Relaxed structures: Imma SiB3(110) on F-43m GaAs(110)

2 cells of SiB3(110) on 4 of GaAs(110), with [1-1-1] along [1-10]; the film is strained by +1.1% and −4.4% in the plane and +0.8% along its normal. The learned potential PET-MAD placed the film on the substrate, for up to three pairs of terminations. DFT then relaxed up to 6 Å on each side of the interface, with the rest of the substrate held and the rest of the film rigid, and the same atoms of each slab alone.

The interface (48 As, 168 B, 48 Ga and 56 Si atoms), relaxed in r2SCAN+rVV10:
320
Lattice="-7.9899 0 0 -3.9949 -11.2994 0 0 0 61.44" pbc="T T F"
As -7.998 -10.071 6.969
As -4.003 -10.071 6.969
As -7.998 -4.421 6.969
As -4.003 -4.421 6.969
Ga -9.995 -8.879 7.638
Ga -6 -8.879 7.638
Ga -6 -3.229 7.638
Ga -2.005 -3.229 7.638
Ga -7.991 -11.285 9.123
Ga -3.996 -11.285 9.123
Ga -7.991 -5.635 9.123
Ga -3.996 -5.635 9.123
As -9.99 -7.053 9.223
As -5.995 -7.053 9.223
As -5.995 -1.403 9.223
As -2 -1.403 9.223
As -7.991 -9.912 11.188
As -3.996 -9.912 11.188
Ga -9.988 -8.489 11.22
Ga -5.992 -8.489 11.22
As -7.991 -4.263 11.188
As -3.996 -4.263 11.188
Ga -5.992 -2.839 11.22
Ga -1.998 -2.839 11.22
As -9.987 -7.062 13.202
As -5.992 -7.062 13.202
Ga -7.99 -5.65 13.202
Ga -3.995 -5.65 13.202
As -5.992 -1.412 13.202
As -1.998 -1.412 13.202
Ga -3.995 0 13.202
Ga 0 0 13.202
As -7.99 -9.887 15.199
As -3.995 -9.887 15.199
Ga -9.987 -8.475 15.199
Ga -5.992 -8.475 15.199
As -7.99 -4.237 15.199
As -3.995 -4.237 15.199
Ga -5.992 -2.825 15.199
Ga -1.998 -2.825 15.199
As -9.987 -7.062 17.197
As -5.992 -7.062 17.197
Ga -7.99 -5.65 17.197
Ga -3.995 -5.65 17.197
As -5.992 -1.412 17.197
As -1.998 -1.412 17.197
Ga -3.995 0 17.197
Ga 0 0 17.197
As -7.99 -9.887 19.194
As -3.995 -9.887 19.194
Ga -9.987 -8.475 19.194
Ga -5.992 -8.475 19.194
As -7.99 -4.237 19.194
As -3.995 -4.237 19.194
Ga -5.992 -2.825 19.194
Ga -1.998 -2.825 19.194
As -9.987 -7.062 21.192
As -5.992 -7.062 21.192
Ga -7.99 -5.65 21.192
Ga -3.995 -5.65 21.192
As -5.992 -1.412 21.192
As -1.998 -1.412 21.192
Ga -3.995 0 21.192
Ga 0 0 21.192
As -7.99 -9.887 23.189
As -3.995 -9.887 23.189
Ga -9.987 -8.475 23.189
Ga -5.992 -8.475 23.189
As -7.99 -4.237 23.189
As -3.995 -4.237 23.189
Ga -5.992 -2.825 23.189
Ga -1.998 -2.825 23.189
As -10.005 -7.026 25.123
Ga -7.98 -5.679 25.14
Ga -8.002 -0.048 25.114
Ga -4.064 -5.654 25.178
As -5.976 -1.386 25.25
As -2.034 -1.389 25.16
Ga -7.985 -11.244 25.267
As -6.017 -7.117 25.261
As -4.035 -9.887 27.023
Ga -9.952 -8.557 26.991
As -8.018 -4.125 27.004
As -4.085 -4.224 27.137
Ga -2.116 -2.799 27.132
Ga -6.041 -2.783 27.296
As -7.982 -9.945 27.402
Ga -6.052 -8.393 27.414
As -10.018 -7.036 28.811
Ga -11.006 -10.677 29.044
Ga -8.638 -5.114 29.041
Ga -4.019 -5.543 29.174
As -2.413 -1.611 29.258
As -5.879 -6.996 29.525
As -6.236 -1.701 29.611
Ga -7.313 -10.704 29.819
B -3.925 -9.711 30.582
Si -8.384 -1.515 30.59
B -1.592 -4.281 30.68
B -3.355 -4.561 30.84
B -2.728 -2.935 30.805
B -5.659 -9.958 30.878
B -5.026 -8.334 30.9
Si -9.813 -7.386 31.099
B -4.428 -11.067 31.538
B -3.38 -8.45 31.625
B -2.161 -5.548 31.701
B -1.183 -2.932 31.673
Si -8.978 -10.544 31.923
Si -6.88 -4.957 31.994
B -3.978 -3.346 31.981
B -11.005 -10.148 32.052
Si -5.882 -2.771 32.073
B -6.149 -8.874 32.164
B -8.82 -4.551 32.235
Si -8.068 -8.378 32.281
B -5.758 -10.543 32.55
B -3.603 -4.962 32.541
B -2.658 -2.359 32.508
B -4.766 -7.957 32.615
Si -3.17 -0.51 32.998
Si -5.054 -6.114 33.159
B -4.147 -10.745 33.28
B -3.487 -8.957 33.313
B -2.05 -5.085 33.38
B -1.419 -3.303 33.351
B -3.114 -3.651 33.6
B -5.174 -9.305 33.654
B -6.706 -2.158 33.994
B -8.713 -7.829 34.081
B -10.438 -8.164 34.401
B -9.779 -6.402 34.418
B -8.416 -2.484 34.4
B -7.792 -0.747 34.35
Si -8.809 -10.973 34.508
Si -6.816 -5.34 34.562
B -9.157 -9.133 35.14
B -8.172 -6.571 35.132
B -7.145 -3.466 35.096
B -6.171 -0.906 35.086
Si -4.038 -3.609 35.424
Si -6.065 -9.296 35.471
B -7.776 -8.191 35.616
B -2.95 -6.966 35.631
B -5.766 -2.528 35.581
B -0.957 -1.308 35.609
Si -4.646 -5.849 35.742
Si -2.686 -0.232 35.73
B -10.539 -8.573 36.105
B -9.553 -6.027 36.119
B -8.542 -2.924 36.105
B -7.553 -0.372 36.082
Si -3.866 -9.83 36.715
Si -1.869 -4.18 36.715
B -8.938 -8.754 36.838
B -8.27 -7.007 36.82
B -6.94 -3.104 36.838
B -6.273 -1.358 36.82
B -9.986 -7.332 37.17
B -7.989 -1.682 37.17
B -5.582 -5.838 37.552
B -3.585 -0.188 37.552
B -8.647 -10.075 37.895
B -7.269 -6.205 37.892
B -6.649 -4.426 37.895
B -5.272 -0.556 37.892
Si -5.667 -8.978 38.008
Si -3.669 -3.329 38.008
B -7.043 -10.216 38.623
B -5.975 -7.155 38.602
B -5.045 -4.566 38.623
B -3.977 -1.505 38.602
Si -2.685 -6.669 38.974
Si -0.687 -1.019 38.974
B -9.768 -10.681 39.131
B -4.638 -6.199 39.091
B -7.771 -5.031 39.131
B -2.641 -0.549 39.091
Si -3.735 -10.22 39.251
Si -1.738 -4.57 39.251
B -8.432 -9.732 39.619
B -7.365 -6.667 39.598
B -6.434 -4.083 39.619
B -5.367 -1.017 39.598
Si -8.742 -7.908 40.209
Si -6.744 -2.258 40.209
B -7.137 -10.678 40.331
B -5.76 -6.808 40.327
B -5.139 -5.029 40.331
B -3.763 -1.158 40.327
B -8.825 -11.045 40.672
B -6.827 -5.395 40.672
B -4.425 -9.551 41.052
B -2.427 -3.902 41.052
B -6.137 -9.878 41.403
B -5.471 -8.13 41.385
B -4.139 -4.228 41.403
B -3.474 -2.48 41.385
Si -2.55 -7.058 41.504
Si -0.552 -1.408 41.504
B -4.865 -10.859 42.124
B -3.87 -8.31 42.115
B -2.867 -5.209 42.124
B -1.872 -2.661 42.115
Si -9.736 -11.026 42.485
Si -7.739 -5.376 42.485
B -11.462 -9.925 42.604
B -6.642 -8.693 42.623
B -9.465 -4.275 42.604
B -4.644 -3.043 42.623
Si -8.367 -7.597 42.747
Si -6.369 -1.948 42.747
B -6.244 -10.309 43.112
B -5.247 -7.765 43.103
B -4.246 -4.659 43.112
B -3.249 -2.115 43.103
Si -5.563 -5.916 43.722
Si -3.566 -0.266 43.722
B -4.642 -10.489 43.844
B -3.974 -8.743 43.826
B -2.645 -4.84 43.844
B -1.977 -3.093 43.826
B -5.69 -9.068 44.177
B -3.693 -3.418 44.177
B -9.277 -7.574 44.559
B -7.279 -1.924 44.559
B -2.973 -7.941 44.899
B -2.353 -6.161 44.902
B -0.976 -2.292 44.899
B -0.356 -0.512 44.902
Si -9.361 -10.714 45.014
Si -7.363 -5.064 45.014
B -9.668 -8.891 45.609
B -8.739 -6.302 45.63
B -7.671 -3.241 45.609
B -6.742 -0.652 45.63
Si -6.379 -8.405 45.981
Si -4.381 -2.755 45.981
B -8.332 -7.934 46.097
B -3.475 -6.767 46.137
B -6.335 -2.285 46.097
B -1.478 -1.117 46.137
Si -5.432 -6.306 46.258
Si -3.434 -0.656 46.258
B -3.069 -8.403 46.604
B -2.138 -5.818 46.625
B -1.071 -2.753 46.604
B -0.141 -0.169 46.625
Si -4.446 -9.644 47.215
Si -2.448 -3.994 47.215
B -9.454 -8.544 47.333
B -8.833 -6.765 47.337
B -7.457 -2.894 47.333
B -6.836 -1.115 47.337
B -2.531 -7.131 47.678
B -0.534 -1.482 47.678
B -8.119 -11.287 48.059
B -6.121 -5.637 48.059
B -9.165 -9.865 48.392
B -7.833 -5.964 48.41
B -7.168 -4.216 48.392
B -5.836 -0.314 48.41
Si -6.244 -8.794 48.51
Si -4.246 -3.144 48.51
B -7.564 -10.046 49.122
B -6.561 -6.945 49.131
B -5.566 -4.396 49.122
B -4.564 -1.295 49.131
Si -3.422 -7.089 49.49
Si -1.425 -1.439 49.49
B -10.343 -10.421 49.622
B -5.157 -6.007 49.615
B -8.345 -4.771 49.622
B -3.16 -0.358 49.615
Si -4.075 -9.309 49.793
Si -2.077 -3.659 49.793
B -8.945 -9.483 50.077
B -7.937 -6.392 50.111
B -6.948 -3.833 50.077
B -5.939 -0.742 50.111
Si -9.314 -7.628 50.658
Si -7.317 -1.978 50.658
B -7.666 -10.44 50.827
B -6.335 -6.55 50.846
B -5.669 -4.79 50.827
B -4.338 -0.901 50.846
B -9.401 -10.773 51.153
B -7.403 -5.123 51.153
B -4.962 -9.253 51.654
B -2.964 -3.603 51.654
B -6.676 -9.631 51.944
B -4.679 -3.981 51.944
B -6.043 -7.836 51.951
B -4.046 -2.186 51.951
Si -2.949 -6.776 52.238
Si -0.952 -1.126 52.238
B -5.383 -10.601 52.7
B -4.429 -7.934 52.71
B -3.385 -4.951 52.7
B -2.431 -2.284 52.71
Si -10.111 -10.085 52.963
Si -8.113 -4.435 52.963
B -7.251 -8.392 53.147
Si -9.191 -7.973 53.098
B -5.253 -2.743 53.147
Si -7.194 -2.323 53.098
B -4.028 -9.614 53.182
B -2.031 -3.965 53.182
B -6.863 -10.107 53.67
B -5.893 -7.374 53.686
B -4.865 -4.457 53.67
B -3.896 -1.724 53.686
Si -8.44 -11.19 54.004
Si -6.442 -5.54 54.004
B -5.26 -10.013 54.314
B -4.71 -8.483 54.311
B -3.263 -4.363 54.314
B -2.713 -2.833 54.311
B -6.293 -8.778 54.52
B -4.296 -3.129 54.52

The strained slab of Imma SiB3(110) alone (168 B and 56 Si atoms), relaxed in r2SCAN+rVV10:
224
Lattice="-7.9899 0 0 -3.9949 -11.2994 0 0 0 38.4" pbc="T T F"
B -3.824 -9.72 7.274
B -1.826 -4.07 7.274
B -5.386 -10.007 7.497
B -4.836 -8.51 7.532
B -3.389 -4.357 7.497
B -2.839 -2.86 7.532
Si -9.679 -7.315 7.973
Si -7.682 -1.665 7.973
B -4.23 -11.116 8.123
B -2.232 -5.466 8.123
B -3.255 -8.431 8.21
B -1.257 -2.781 8.21
Si -8.911 -10.62 8.605
Si -6.913 -4.97 8.605
B -10.848 -10.143 8.679
B -6.068 -8.916 8.664
B -8.85 -4.493 8.679
B -4.071 -3.266 8.664
Si -7.979 -8.505 8.833
Si -5.981 -2.856 8.833
B -5.688 -10.602 9.094
B -3.691 -4.952 9.094
B -4.722 -7.936 9.166
B -2.725 -2.286 9.166
Si -5.19 -6.104 9.552
Si -3.193 -0.454 9.552
B -4.083 -10.7 9.868
B -3.457 -8.943 9.903
B -2.085 -5.051 9.868
B -1.46 -3.293 9.903
B -5.145 -9.306 10.186
B -3.147 -3.656 10.186
B -8.732 -7.779 10.642
B -6.735 -2.129 10.642
B -10.446 -8.118 10.992
B -9.79 -6.359 10.957
B -8.448 -2.468 10.992
B -7.792 -0.709 10.957
Si -8.807 -10.915 11.11
Si -6.809 -5.265 11.11
B -9.162 -9.08 11.73
B -8.177 -6.505 11.681
B -7.164 -3.43 11.73
B -6.179 -0.855 11.681
Si -6.068 -9.261 12.018
Si -4.07 -3.611 12.018
B -7.773 -8.128 12.184
B -2.978 -6.901 12.19
B -5.775 -2.478 12.184
B -0.981 -1.251 12.19
Si -4.719 -5.833 12.321
Si -2.722 -0.183 12.321
B -10.545 -8.505 12.694
B -9.565 -5.961 12.674
B -8.547 -2.856 12.694
B -7.568 -0.312 12.674
Si -3.872 -9.762 13.304
Si -1.875 -4.112 13.304
B -8.943 -8.686 13.426
B -8.276 -6.939 13.408
B -6.946 -3.036 13.426
B -6.278 -1.29 13.408
B -9.992 -7.264 13.759
B -7.994 -1.615 13.759
B -5.588 -5.77 14.141
B -3.591 -0.121 14.141
B -8.652 -10.007 14.484
B -7.275 -6.138 14.481
B -6.655 -4.358 14.484
B -5.277 -0.488 14.481
Si -5.672 -8.911 14.596
Si -3.675 -3.261 14.596
B -7.048 -10.148 15.212
B -5.98 -7.087 15.191
B -5.051 -4.499 15.212
B -3.982 -1.437 15.191
Si -2.69 -6.601 15.563
Si -0.693 -0.951 15.563
B -9.774 -10.613 15.719
B -4.644 -6.131 15.679
B -7.777 -4.963 15.719
B -2.647 -0.481 15.679
Si -3.741 -10.152 15.84
Si -1.743 -4.503 15.84
B -8.437 -9.665 16.207
B -7.37 -6.599 16.186
B -6.44 -4.015 16.207
B -5.373 -0.949 16.186
Si -8.747 -7.84 16.797
Si -6.75 -2.191 16.797
B -7.142 -10.611 16.919
B -5.766 -6.74 16.915
B -5.145 -4.961 16.919
B -3.768 -1.09 16.915
B -8.83 -10.977 17.26
B -6.833 -5.328 17.26
B -4.43 -9.483 17.64
B -2.433 -3.834 17.64
B -6.142 -9.81 17.992
B -5.477 -8.062 17.974
B -4.145 -4.16 17.992
B -3.479 -2.412 17.974
Si -2.555 -6.99 18.092
Si -0.558 -1.34 18.092
B -4.87 -10.791 18.713
B -3.875 -8.242 18.704
B -2.873 -5.141 18.713
B -1.878 -2.593 18.704
Si -9.742 -10.958 19.073
Si -7.744 -5.308 19.073
B -11.468 -9.857 19.192
B -6.647 -8.625 19.212
B -9.47 -4.207 19.192
B -4.65 -2.975 19.212
Si -8.372 -7.53 19.335
Si -6.375 -1.88 19.335
B -6.249 -10.241 19.701
B -5.252 -7.697 19.692
B -4.252 -4.591 19.701
B -3.255 -2.047 19.692
Si -5.569 -5.848 20.311
Si -3.571 -0.198 20.311
B -4.647 -10.421 20.433
B -3.98 -8.675 20.415
B -2.65 -4.772 20.433
B -1.982 -3.026 20.415
B -5.696 -9 20.765
B -3.698 -3.35 20.765
B -9.282 -7.506 21.147
B -7.285 -1.856 21.147
B -2.979 -7.873 21.488
B -2.359 -6.094 21.49
B -0.981 -2.224 21.488
B -0.361 -0.444 21.49
Si -9.366 -10.646 21.603
Si -7.369 -4.997 21.603
B -9.674 -8.823 22.197
B -8.745 -6.234 22.218
B -7.676 -3.173 22.197
B -6.747 -0.585 22.218
Si -6.384 -8.337 22.569
Si -4.387 -2.687 22.569
B -8.338 -7.867 22.686
B -3.481 -6.699 22.726
B -6.341 -2.217 22.686
B -1.483 -1.05 22.726
Si -5.437 -6.238 22.846
Si -3.44 -0.589 22.846
B -3.074 -8.335 23.193
B -2.144 -5.751 23.214
B -1.077 -2.685 23.193
B -0.146 -0.101 23.214
Si -4.451 -9.576 23.804
Si -2.454 -3.926 23.804
B -9.46 -8.476 23.922
B -8.839 -6.697 23.926
B -7.462 -2.826 23.922
B -6.841 -1.047 23.926
B -2.537 -7.063 24.267
B -0.539 -1.414 24.267
B -8.124 -11.219 24.647
B -6.127 -5.569 24.647
B -9.171 -9.798 24.98
B -7.839 -5.896 24.998
B -7.173 -4.148 24.98
B -5.841 -0.246 24.998
Si -6.249 -8.726 25.099
Si -4.252 -3.076 25.099
B -7.569 -9.978 25.71
B -6.567 -6.877 25.719
B -5.572 -4.329 25.71
B -4.569 -1.227 25.719
Si -3.428 -7.021 26.079
Si -1.43 -1.371 26.079
B -10.348 -10.353 26.21
B -5.163 -5.939 26.203
B -8.351 -4.703 26.21
B -3.166 -0.29 26.203
Si -4.08 -9.241 26.382
Si -2.083 -3.591 26.382
B -8.951 -9.415 26.666
B -7.942 -6.324 26.7
B -6.953 -3.765 26.666
B -5.945 -0.674 26.7
Si -9.32 -7.56 27.247
Si -7.322 -1.91 27.247
B -7.672 -10.372 27.416
B -6.341 -6.482 27.434
B -5.674 -4.722 27.416
B -4.343 -0.833 27.434
B -9.406 -10.705 27.741
B -7.409 -5.055 27.741
B -4.967 -9.185 28.243
B -2.97 -3.535 28.243
B -6.682 -9.563 28.532
B -6.049 -7.768 28.539
B -4.684 -3.913 28.532
B -4.051 -2.118 28.539
Si -2.955 -6.708 28.826
Si -0.957 -1.058 28.826
B -5.388 -10.533 29.289
B -4.434 -7.866 29.299
B -3.391 -4.883 29.289
B -2.437 -2.216 29.299
Si -10.116 -10.017 29.552
Si -8.118 -4.368 29.552
B -7.256 -8.324 29.735
Si -9.197 -7.905 29.686
B -5.259 -2.675 29.735
Si -7.199 -2.255 29.686
B -4.034 -9.547 29.77
B -2.037 -3.897 29.77
B -6.868 -10.039 30.259
B -5.899 -7.306 30.274
B -4.871 -4.39 30.259
B -3.901 -1.657 30.274
Si -8.445 -11.122 30.593
Si -6.448 -5.472 30.593
B -5.266 -9.945 30.903
B -4.716 -8.415 30.899
B -3.268 -4.296 30.903
B -2.719 -2.765 30.899
B -6.299 -8.711 31.109
B -4.301 -3.061 31.109
